Relaxed surfaces of Bi8RuIn3WTa3O28 (P1)

Miller indices refer to the conventional cell with roughly a = 7.6 Å, b = 7.6 Å, c = 10.8 Å, alpha = 90.3°, beta = 90.7°, gamma = 90.3°. A slab's termination, or an adsorbate's site, needn't be the most stable one. Unless it was free, the lattice is the bulk crystal's, which may come from another functional.

A (011) slab (16 Bi, 6 In, 56 O, 2 Ru, 6 Ta and 2 W atoms), relaxed in r2SCAN with the first 37 atoms held:
88
Lattice="7.6345 0 0 0.0845 13.2263 0 0 0 26.1587" pbc="T T F"
O 0.163 4.594 10.778
Bi 1.778 9.783 10.827
Bi 3.519 0.057 10.984
Bi 5.784 3.008 10.961
Ta 3.796 6.798 11.15
W 7.673 13.15 11.272
Bi 1.982 3.77 11.51
Bi 7.276 6.658 11.559
Bi 5.554 10.073 11.586
O 3.995 2.058 11.706
O 6.061 12.278 12.035
O 5.304 5.977 12.227
O 7.41 9.075 12.21
O 2.507 5.7 12.327
O 7.446 1.556 12.402
O 3.729 8.313 12.451
O 1.126 12.45 12.523
O 1.307 3.532 13.636
O 7.561 6.273 13.672
O 5.023 10.242 13.696
O 6.087 3.564 13.829
O 3.68 13.076 13.88
O 2.174 10.182 13.97
Bi 3.928 1.935 14.246
Ta 7.467 2.327 14.217
In 5.607 5.582 14.303
Ru 1.777 12.22 14.314
In 5.643 12.225 14.3
In 1.797 5.616 14.388
Ta 3.642 8.883 14.375
Bi 0.217 9.258 14.402
O 5.918 1.093 14.676
O 2.227 7.676 14.806
O 7.539 11.368 14.752
O 1.145 0.922 14.901
O 5.082 7.647 14.998
O 3.723 4.927 15.078
O 4.962 5.572 7.34
O 1.229 12.181 7.518
O 7.522 1.87 7.622
Bi 0.322 4.588 7.608
O 2.481 3.113 7.71
O 3.653 8.429 7.774
O 6.108 9.668 7.825
Bi 4.047 10.527 7.824
O 2.186 5.659 7.88
O 6.052 12.231 7.86
In 5.586 7.539 8.036
In 1.716 1.075 8.115
O 7.545 6.754 8.076
In 5.697 1.077 8.2
Ta 3.763 4.475 8.241
Ru 1.75 7.608 8.248
Ta 7.545 11.108 8.24
O 1.091 9.545 8.74
O 3.681 0.523 8.783
O 5.071 3.108 8.794
O 3.645 10.725 9.904
O 3.703 5.106 10.039
O 5.209 7.538 10.115
O 7.649 11.511 10.09
O 1.426 0.604 10.237
O 6.233 0.982 10.234
O 2.288 7.716 10.197
O 0.081 3.054 15.975
O 6.355 5.525 16.232
O 5.159 11.657 16.245
O 3.493 9.501 16.287
O 2.26 12.139 16.252
O 3.681 1.794 16.51
O 1.441 5.303 16.493
O 0.216 9.057 16.675
Bi 1.686 0.911 17.055
Bi 3.378 4.661 17.164
Bi 5.878 7.314 17.222
Bi 6.899 11.357 17.447
Bi 2.047 8.344 17.516
W 7.54 4.355 17.55
Ta 3.646 11.243 17.604
O 3.92 6.622 17.7
O 6.698 0.302 17.756
O 6.002 3.416 17.972
Bi 5.045 1.422 18.277
O 1.176 3.514 18.449
O 3.451 12.964 18.375
O 7.272 5.862 18.527
O 2.35 10.212 18.521
O 5.194 10.69 18.577

A (011) slab (16 Bi, 6 In, 56 O, 2 Ru, 6 Ta and 2 W atoms), relaxed in r2SCAN with the first 37 atoms held:
88
Lattice="7.6345 0 0 0.0845 13.2263 0 0 0 26.1768" pbc="T T F"
O 1.307 3.532 11.099
O 7.561 6.273 11.135
O 5.023 10.242 11.159
O 6.087 3.564 11.291
O 3.68 13.076 11.343
O 2.174 10.182 11.433
Bi 3.928 1.935 11.709
Ta 7.467 2.327 11.68
In 5.607 5.582 11.765
Ta 3.642 8.883 11.838
Ru 1.777 12.22 11.777
In 5.643 12.225 11.762
In 1.797 5.616 11.851
Bi 0.217 9.258 11.865
O 5.918 1.093 12.139
O 7.539 11.368 12.214
O 2.227 7.676 12.269
O 1.145 0.922 12.363
O 3.723 4.927 12.541
O 5.082 7.647 12.461
O 7.606 2.916 13.636
O 3.673 9.626 13.682
O 6.282 5.506 13.818
O 2.283 12.181 13.848
O 3.489 2.016 13.901
O 5.186 12.066 13.855
O 1.419 5.17 13.964
O 0.115 9.048 14.426
Bi 1.646 1.011 14.476
Bi 3.471 4.511 14.633
Bi 5.736 7.462 14.609
Ta 3.749 11.252 14.798
W 7.541 4.378 14.921
Bi 5.421 1.3 15.234
Bi 1.934 8.224 15.159
Bi 7.228 11.112 15.207
O 3.947 6.512 15.355
O 6.41 1.047 7.541
O 3.569 5.014 7.541
O 7.691 11.735 7.485
O 5.103 7.727 7.784
O 2.18 7.567 7.935
Bi 1.33 9.536 7.912
O 1.513 0.816 7.973
O 0.098 4.466 8.43
O 3.112 10.548 8.41
Ta 3.721 6.585 8.5
W 7.585 13.15 8.516
Bi 5.915 2.887 8.624
Bi 3.283 13.069 8.844
Bi 2.05 3.757 8.88
Bi 5.057 9.691 8.906
Bi 7.245 6.506 9.012
O 4.083 1.902 9.412
O 0.111 9.125 9.639
O 5.299 5.831 9.671
O 6.342 12.509 9.718
O 7.359 1.759 9.838
O 2.543 5.62 9.88
O 1.431 12.571 9.909
O 3.877 8.223 10.03
O 5.881 3.508 15.646
O 2.352 10.25 15.891
O 5.229 10.487 15.941
O 7.334 6.059 16.036
O 3.584 12.885 16.013
O 7.264 0.373 16.202
O 0.94 3.739 16.27
O 1.217 8.025 17.23
O 4.691 1.61 17.303
O 7.455 10.699 17.431
Ta 3.458 0.072 17.848
In 5.454 3.552 17.802
Ta 7.471 6.705 17.85
In 1.805 10.087 17.938
O 2.022 1.541 18.069
Ru 1.522 3.6 18.083
O 3.459 4.306 18.079
In 5.477 10.065 18.051
Bi 0.047 0.565 18.275
O 5.829 5.585 18.253
O 2.06 12.206 18.327
O 7.258 2.705 18.424
Bi 3.773 6.428 18.446
O 6.446 8.162 18.485
O 3.617 9.321 18.535
O 4.87 12.241 18.562
O 1.105 5.62 18.683

A (01-1) slab (16 Bi, 6 In, 56 O, 2 Ru, 6 Ta and 2 W atoms), relaxed in r2SCAN with the first 36 atoms held:
88
Lattice="7.6345 0 0 0.18 13.1036 0 0 0 27.2358" pbc="T T F"
O 5.532 9.743 11.414
W 0.134 4.277 11.629
Bi 3.699 4.592 11.659
In 5.835 7.653 11.726
Ru 1.873 1.098 11.753
In 5.739 1.114 11.753
In 2.025 7.583 11.786
Bi 7.504 10.598 11.838
Ta 4.024 11.03 11.835
O 1.647 5.441 12.062
O 0.154 8.475 12.17
O 6.51 5.689 12.331
O 5.461 12.189 12.292
O 3.776 1.79 12.419
O 2.558 12.234 12.399
O 7.626 3.748 13.542
O 3.957 10.301 13.694
O 1.325 1.18 13.766
O 4.175 4.57 13.786
O 6.098 1.448 13.854
O 5.309 7.676 13.905
O 2.455 7.867 13.868
O 7.637 10.779 14.334
Bi 5.964 5.587 14.438
Bi 4.109 2.132 14.507
Bi 2.006 12.318 14.547
Ta 7.648 2.289 14.868
Ta 3.87 8.672 14.866
Bi 5.781 11.698 15.07
Bi 0.445 8.77 15.229
O 3.669 0.088 15.306
Bi 2.162 5.319 15.338
O 1.487 3.234 15.814
O 6.267 3.063 15.908
O 0.343 6.282 15.875
O 5.251 9.761 15.925
O 6.622 6.778 7.327
O 3.999 1.591 7.515
Bi 2.231 3.346 7.534
O 1.514 5.437 7.517
O 2.486 12.239 7.687
O 5.428 11.993 7.842
Bi 6.377 10.192 7.895
O 0.524 2.404 8.321
O 4.569 9.071 8.354
Bi 4.783 6.965 8.486
Ta 3.921 13.076 8.521
Ta 0.383 6.422 8.615
Bi 5.478 2.882 8.805
Bi 0.431 0.334 8.959
O 3.586 3.908 9.121
Bi 2.432 9.952 9.053
O 1.571 7.7 9.316
O 7.744 10.572 9.498
O 5.227 1.004 9.713
O 6.38 7.299 9.746
O 2.379 0.763 9.766
O 0.144 5.03 9.852
O 3.83 11.52 9.956
O 6.128 3.309 11.047
O 0.039 0.41 11.077
O 3.933 6.742 11.178
O 2.668 9.562 11.159
O 1.215 2.862 11.408
O 0.197 0.659 15.978
O 2.433 9.353 16.01
O 4.042 7.054 16.055
O 6.481 11.909 17.121
O 1.863 11.839 17.3
O 2.731 5.211 17.432
O 0.223 9.189 17.363
In 2.02 3.13 17.924
Ta 4.005 6.802 17.917
Ru 2.231 9.86 17.912
Bi 3.672 12.935 17.851
O 3.948 2.46 18.002
In 5.859 3.202 17.964
In 5.934 9.924 17.957
W 0.247 13.017 17.979
Bi 7.5 6.21 18.125
O 5.479 5.332 18.156
O 1.644 1.045 18.341
O 0.2 4.076 18.415
O 5.497 7.883 18.39
O 4.036 10.769 18.396
O 6.639 1.291 18.463
O 2.641 7.801 18.594
O 7.769 11.973 19.358

A (010) slab (16 Bi, 6 In, 56 O, 2 Ru, 6 Ta and 2 W atoms), relaxed in r2SCAN with the first 35 atoms held:
88
Lattice="7.6345 0 0 0.1323 10.734 0 0 0 28.9519" pbc="T T F"
Ta 3.796 0.254 11.637
Ta 7.6 5.567 11.567
O 1.44 6.886 11.786
Bi 7.408 10.638 11.89
O 6.22 6.801 11.962
O 2.64 9.412 11.966
O 5.436 9.696 12.043
Bi 1.778 2.879 13.093
O 3.621 4.031 13.203
O 7.693 9.105 13.395
O 0.104 4.92 13.504
In 5.739 8.177 13.513
O 3.729 0.742 13.573
In 1.93 8.155 13.602
O 7.41 1.503 13.815
O 3.855 7.195 13.769
Bi 5.554 2.679 13.88
O 1.551 6.573 15.072
O 6.414 6.932 15.146
O 2.359 9.598 15.13
Bi 3.604 5.649 15.238
O 5.214 9.464 15.271
W 7.673 5.375 15.397
Ta 3.642 0.099 15.474
O 6.061 4.222 15.519
Bi 0.217 0.39 15.713
O 5.023 1.6 15.702
O 2.174 1.394 15.892
O 1.126 4.082 16.016
Bi 5.869 8.075 16.92
O 4.079 6.868 16.982
O 7.539 1.913 17.214
Ru 1.777 2.861 17.347
In 5.643 2.874 17.338
O 7.53 6.058 17.261
O 1.469 5.868 6.784
O 2.359 9.917 7.25
O 6.609 6.804 7.442
O 5.162 9.39 7.603
Bi 3.406 4.861 7.726
O 6.512 4.086 7.846
W 0.128 5.39 7.905
Ta 3.741 0.03 8.02
Bi 0.42 0.287 8.037
O 4.898 1.518 7.959
O 2.227 1.36 8.431
O 1.492 4.098 8.485
O 3.955 6.516 8.965
Bi 5.697 7.909 8.954
In 5.767 2.71 9.485
O 0.187 6.133 9.643
O 7.631 1.756 9.664
O 3.757 3.749 9.71
Ru 1.847 2.743 9.813
O 0.391 9.54 9.765
O 3.789 10.154 9.816
Bi 2.09 8.285 10.177
O 6.093 4.331 11.016
O 5.153 1.477 11.187
Bi 4.122 5.219 11.333
O 1.294 4.044 11.359
O 2.253 1.473 11.475
O 3.672 3.813 17.429
O 0.252 9.397 17.424
O 3.871 10.442 17.405
Bi 2.044 8.349 17.671
O 5.978 4.377 18.835
O 1.243 4.1 18.868
O 2.198 1.633 18.962
Bi 3.963 5.246 18.997
O 5.11 1.686 19.079
Ta 3.593 0.373 19.309
Ta 7.525 5.608 19.279
O 1.364 7.019 19.355
O 2.463 9.567 19.52
Bi 7.43 10.716 19.551
O 6.097 6.843 19.66
O 5.399 9.877 19.672
O 3.659 3.893 20.623
Bi 1.465 3.094 20.782
O 7.294 1.701 20.854
O 0.217 4.966 21.018
In 5.55 8.296 21.01
In 1.873 8.216 21.069
O 3.666 0.887 21.163
Bi 5.166 2.458 21.166
O 7.59 9.053 21.214
O 3.721 7.81 21.762

A (112) slab (24 Bi, 9 In, 84 O, 3 Ru, 9 Ta and 3 W atoms), relaxed in r2SCAN with the first 44 atoms held:
132
Lattice="10.8221 0 0 0.0361 15.3139 0 0 0 25.2277" pbc="T T F"
O 4.145 8.962 11.219
O 3.947 1.309 11.287
O 1.567 2.446 11.397
O 1.278 5.516 11.421
O 4.174 6.092 11.405
O 1.632 9.967 11.482
O 4.072 13.946 11.621
Ru 0.049 3.839 11.741
Ta 5.398 7.516 11.703
O 1.523 13.001 11.661
In 10.834 11.489 11.766
W 5.33 0.076 11.888
Bi 10.456 0.172 11.942
Bi 10.81 7.183 11.897
O 6.552 1.639 11.97
Bi 5.747 3.802 11.985
O 9.371 9.911 12.014
Bi 5.646 11.046 11.976
O 9.625 2.143 12.078
O 9.554 5.402 12.242
O 9.391 12.993 12.195
O 6.812 6.238 12.302
O 6.534 9.112 12.35
O 6.785 14.049 12.274
Bi 2.455 2.114 13.351
O 7.399 3.919 13.407
Bi 2.725 13.485 13.373
O 1.232 0.32 13.501
O 7.242 11.587 13.456
O 8.979 15.214 13.519
In 8.121 1.892 13.636
O 4.605 7.468 13.568
Bi 2.319 9.795 13.622
O 3.624 11.515 13.624
Ta 8.124 13.369 13.552
O 4.985 0.134 13.652
O 0.858 3.615 13.701
O 4.376 3.731 13.702
Ta 8.209 5.787 13.673
O 8.963 7.541 13.676
In 8.181 9.539 13.715
Bi 3.104 5.889 13.797
O 0.674 11.213 13.805
O 1.438 7.413 14.009
O 10.372 11.863 6.617
O 6.798 1.121 7.414
O 9.619 2.722 7.439
O 6.871 6.468 7.715
Bi 4.843 4.147 7.945
O 9.576 5.428 7.914
O 6.646 9.348 8.001
O 6.761 13.341 8.063
Bi 0.478 15.048 8.097
In 5.412 15.147 8.138
O 1.332 5.114 8.212
Bi 0.093 7.538 8.198
Ru 5.705 7.845 8.202
Ta 0.042 11.328 8.202
W 10.707 3.949 8.308
O 9.974 9.498 8.309
Bi 5.307 11.717 8.262
O 4.078 13.539 8.329
O 3.905 1.313 8.445
O 1.685 10.346 8.439
O 4.315 6.094 8.469
O 1.228 2.466 8.578
O 4.026 8.805 8.6
Bi 8.038 1.87 8.826
O 0.928 13.046 8.759
O 6.595 3.84 9.075
O 9.489 15.239 9.098
Bi 7.904 5.719 9.441
O 3.538 3.723 9.631
O 1.775 0.068 9.735
Ta 2.682 1.916 9.724
O 1.695 7.786 9.697
O 9.608 11.604 9.727
In 2.713 5.791 9.849
Ta 2.818 9.549 9.818
O 9.621 7.394 9.884
O 3.728 11.345 9.916
Bi 7.872 13.514 9.895
O 10.103 3.796 9.951
O 6.404 7.47 9.993
Bi 8.456 9.613 9.968
In 2.737 13.331 9.952
O 6.656 11.549 10.084
O 6.184 15.123 10.114
O 9.439 4.997 15.005
O 9.366 12.739 14.965
O 9.559 2.244 15.208
O 6.803 1.714 15.272
O 7.027 6.033 15.262
O 6.845 9.223 15.324
O 7.054 13.826 15.26
O 9.488 10.137 15.357
Ru 5.666 0.006 15.624
Ta 0.022 3.83 15.551
O 1.066 13.13 15.634
Bi 5.613 3.53 15.727
In 5.44 7.572 15.652
W 10.693 11.612 15.696
Bi 5.386 11.801 15.702
O 1.681 2.52 15.795
O 3.995 5.963 15.807
Bi 0.551 15.196 15.941
O 4.516 13.83 15.983
O 1.094 5.354 16.077
Bi 0.762 7.471 16.136
O 3.945 9.005 16.145
O 1.387 10.359 16.111
O 4.378 1.556 16.252
O 9.536 7.534 16.588
O 9.54 15.092 16.903
Bi 8.028 9.503 17.045
Bi 8.577 2.071 17.141
O 7.271 3.805 17.072
O 6.987 11.55 17.072
Ta 2.813 1.979 17.172
Bi 8.088 6.008 17.203
O 10.307 3.421 17.331
Ta 2.916 10.075 17.254
Bi 7.981 13.626 17.324
O 10.234 11.743 17.374
O 6.457 15.183 17.377
O 6.694 7.6 17.453
O 3.989 11.623 17.464
O 1.957 0.411 17.727
In 2.978 5.694 17.883
O 3.186 3.445 18.182
In 4.134 13.912 18.244
O 2.444 9.256 18.728
